Relaxed surfaces of Ag2HgSiS4 (Pmn21)

Miller indices refer to the conventional cell with roughly a = 7.6 Å, b = 7.0 Å, c = 6.6 Å. A slab's termination, or an adsorbate's site, needn't be the most stable one. Unless it was free, the lattice is the bulk crystal's, which may come from another functional.

A (110) slab (12 Ag, 6 Hg, 24 S and 6 Si atoms), relaxed in r2SCAN+rVV10:
48
Lattice="6.6149 0 0 0 10.3321 0 0 0 28.6311" pbc="T T F"
S 4.107 10.262 7.081
S 0.844 7.519 7.674
Hg 6.453 9.813 7.745
Ag 3.197 8.157 8.065
S 4.101 3.224 8.173
S 1.289 1.448 8.415
Si 3.44 1.283 8.607
Ag 6.351 3.411 9.103
S 4.678 6.886 9.642
Si 0.194 7.075 9.656
Ag 3.638 4.506 10.225
S 1.062 5.191 10.175
S 4.093 0.633 10.566
Ag 0.016 0.718 10.555
S 0.832 8.602 11.02
Hg 3.397 8.505 11.173
Ag 3.336 2.247 12.343
Hg 0.182 4.546 12.531
S 0.832 2.031 12.615
S 4.23 4.625 12.669
Ag 0.023 8.137 13.348
S 4.151 8.007 13.59
Si 3.452 6.042 14.053
S 1.326 6.099 14.155
S 4.633 1.441 14.476
Si 0.145 1.497 14.578
S 0.843 9.865 15.041
Ag 3.33 9.735 15.284
S 0.922 2.914 15.962
S 4.14 5.508 16.016
Hg 3.489 2.994 16.1
Ag 0.028 5.292 16.288
Hg 0.089 9.367 17.459
S 4.14 9.269 17.611
Ag 3.324 6.821 18.076
S 0.786 6.907 18.065
Ag 0.33 3.033 18.406
S 4.369 2.348 18.456
Si 3.501 0.464 18.975
S 1.371 0.653 18.989
Ag 3.043 4.128 19.528
Si 0.132 6.257 20.024
S 4.596 6.091 20.217
S 0.793 4.316 20.458
Ag 6.504 9.714 20.566
Hg 3.145 8.058 20.886
S 4.151 0.021 20.957
S 0.799 7.61 21.55

A (010) slab (8 Ag, 4 Hg, 16 S and 4 Si atoms), relaxed in r2SCAN+rVV10:
32
Lattice="6.6149 0 0 0 7.5965 0 0 0 26.0189" pbc="T T F"
S 0.763 1.695 7.022
S 0.763 5.902 7.022
Ag 3.047 1.958 7.798
Ag 3.047 5.638 7.798
Si 0.16 0 8.18
S 4.63 0 8.157
Hg 0.37 3.798 8.422
S 4.322 3.798 8.853
S 0.91 0 10.181
Hg 3.502 0 10.461
S 1.34 3.798 10.787
Si 3.471 3.798 10.802
Ag 0.007 1.799 11.714
Ag 0.007 5.797 11.714
S 4.138 2.071 11.88
S 4.138 5.525 11.88
S 0.83 1.727 14.139
S 0.83 5.869 14.139
Ag 3.314 1.999 14.305
Ag 3.314 5.598 14.305
Si 0.164 0 15.217
S 4.647 0 15.232
Hg 0.195 3.798 15.558
S 4.218 3.798 15.838
S 1.015 0 17.166
Hg 3.678 0 17.597
Si 3.468 3.798 17.838
S 1.322 3.798 17.862
Ag 6.355 1.84 18.221
Ag 6.355 5.756 18.221
S 4.07 2.103 18.997
S 4.07 5.493 18.997

A (120) slab (16 Ag, 8 Hg, 32 S and 8 Si atoms), relaxed in r2SCAN+rVV10:
64
Lattice="6.6149 0 0 0 16.7294 0 0 0 28.1748" pbc="T T F"
S 0.783 15.666 7.277
S 4.111 1.821 7.578
Ag 3.08 16.321 7.791
Hg 6.431 1.099 8.072
S 0.768 12.6 8.764
S 4.598 14.611 8.882
Si 0.13 14.605 9.019
S 1.272 2.757 9.329
Si 3.426 2.585 9.462
Ag 3.07 12.717 9.535
S 4.068 4.568 9.649
S 0.843 8.837 10.342
Ag 6.347 4.452 10.497
S 0.789 15.618 10.795
Hg 0.345 11.262 10.928
Ag 3.164 9.176 11.036
Hg 3.373 15.583 10.959
Ag 0.011 1.383 11.124
S 4.083 1.356 11.125
S 4.292 11.41 11.241
Ag 3.691 5.146 12.015
S 1.124 5.847 11.974
S 4.763 7.593 12.144
Si 0.269 7.814 12.123
Ag 0.009 14.516 12.923
S 1.329 12.333 13.01
Si 3.466 12.316 12.982
S 4.13 14.349 13.114
Ag 3.35 2.33 13.351
S 0.838 2.051 13.472
S 1.035 8.793 13.858
Hg 0.312 4.569 14.044
Hg 3.619 8.711 14.131
S 4.342 4.487 14.317
S 4.146 11.229 14.703
Ag 0.042 10.95 14.824
S 0.822 15.66 15.06
S 4.637 0.947 15.164
Si 0.158 0.964 15.193
Ag 3.317 15.494 15.251
S 1.456 5.687 16.031
Si 3.576 5.466 16.052
S 4.432 7.433 16.201
Ag 0.383 8.134 16.16
S 0.985 1.87 16.934
Ag 6.471 4.104 17.139
S 0.776 11.924 17.05
Ag 3.318 11.896 17.051
Hg 3.653 2.018 17.247
Hg 0.065 14.426 17.216
S 4.097 14.391 17.38
Ag 3.039 8.828 17.678
S 4.15 4.443 17.833
S 0.76 8.712 18.526
Ag 6.378 0.563 18.64
Si 0.119 10.695 18.713
S 4.58 10.523 18.846
Si 3.437 15.404 19.156
S 1.291 15.398 19.293
S 4.075 0.68 19.411
Hg 3.124 12.181 20.103
Ag 6.388 13.688 20.384
S 0.803 11.459 20.597
S 4.09 14.343 20.898

A (230) slab (24 Ag, 12 Hg, 48 S and 12 Si atoms), relaxed in r2SCAN+rVV10 with the first 46 atoms held:
96
Lattice="6.6149 0 0 0 26.7496 0 0 0 28.3374" pbc="T T F"
Si 3.438 12.191 11.247
Ag 3.309 5.418 11.26
S 1.311 12.226 11.305
S 4.13 14.216 11.256
S 0.822 18.702 11.302
Hg 0.115 21.196 11.393
S 4.174 21.285 11.537
S 0.867 8.7 12.822
Hg 3.422 8.789 12.967
S 4.13 11.284 13.058
S 0.822 15.77 13.103
Si 0.131 17.795 13.112
S 4.618 17.76 13.055
Ag 0.001 24.567 13.1
Ag 3.309 2.317 13.166
Ag 0.001 11.058 13.182
Ag 3.309 15.557 13.249
Si 3.438 22.329 13.236
S 4.13 24.354 13.245
S 0.822 2.091 13.29
S 1.311 22.365 13.294
Hg 0.115 4.586 13.382
S 4.174 4.675 13.526
S 0.867 18.839 14.811
S 4.618 1.149 15.044
Hg 3.422 18.928 14.956
S 4.13 21.423 15.047
Si 0.131 1.184 15.101
Ag 0.001 7.956 15.088
S 0.822 25.909 15.092
Si 3.438 5.719 15.225
S 4.13 7.744 15.234
Ag 3.309 12.456 15.155
Ag 0.001 21.197 15.171
Ag 3.309 25.696 15.238
S 1.311 5.754 15.283
S 0.822 12.23 15.279
Hg 0.115 14.724 15.37
S 4.174 14.813 15.515
S 0.867 2.228 16.8
Hg 3.422 2.317 16.945
S 4.13 4.812 17.036
S 4.618 11.288 17.032
S 0.822 9.298 17.081
Si 0.131 11.323 17.09
Ag 0.001 18.095 17.077
S 0.765 25.08 7.312
S 4.072 1.327 7.357
Ag 3.021 25.887 7.739
Hg 6.33 0.509 7.85
S 1.211 2.24 9.021
S 4.563 24.317 9.032
S 3.929 4.254 9.12
S 0.681 22.195 9.092
Si 3.365 2.252 9.171
Si 0.09 24.226 9.163
S 0.775 8.455 9.269
S 4.114 11.292 9.426
Ag 6.25 4.022 9.732
Ag 3.082 9.065 9.733
Ag 2.999 22.513 9.717
Hg 6.445 10.683 9.955
S 0.766 25.401 10.829
S 4.046 1.22 10.959
Ag 6.585 1.162 11.014
Hg 3.346 25.48 11.039
Si 0.138 7.628 11.134
S 4.627 7.596 11.069
S 0.847 5.623 11.174
Ag 6.448 14.093 11.66
Ag 3.115 19.087 11.694
Ag 6.422 4.426 16.644
Ag 3.141 9.421 16.677
Si 3.446 15.886 17.204
S 4.155 17.891 17.164
S 1.319 15.918 17.268
Ag 3.278 22.351 17.323
Hg 0.039 24.783 17.299
S 0.739 22.294 17.379
S 4.074 24.862 17.509
Hg 3.137 12.831 18.382
Ag 6.306 1 18.62
Ag 6.39 14.449 18.604
Ag 2.942 19.492 18.606
S 0.807 12.222 18.911
S 4.083 15.059 19.068
S 3.988 1.319 19.246
S 0.622 19.26 19.217
Si 0.058 21.261 19.166
Si 3.398 26.037 19.174
S 4.519 21.274 19.316
S 1.255 25.946 19.306
Hg 3.022 23.004 20.487
Ag 6.329 24.376 20.598
S 0.765 22.187 20.981
S 4.072 25.183 21.025
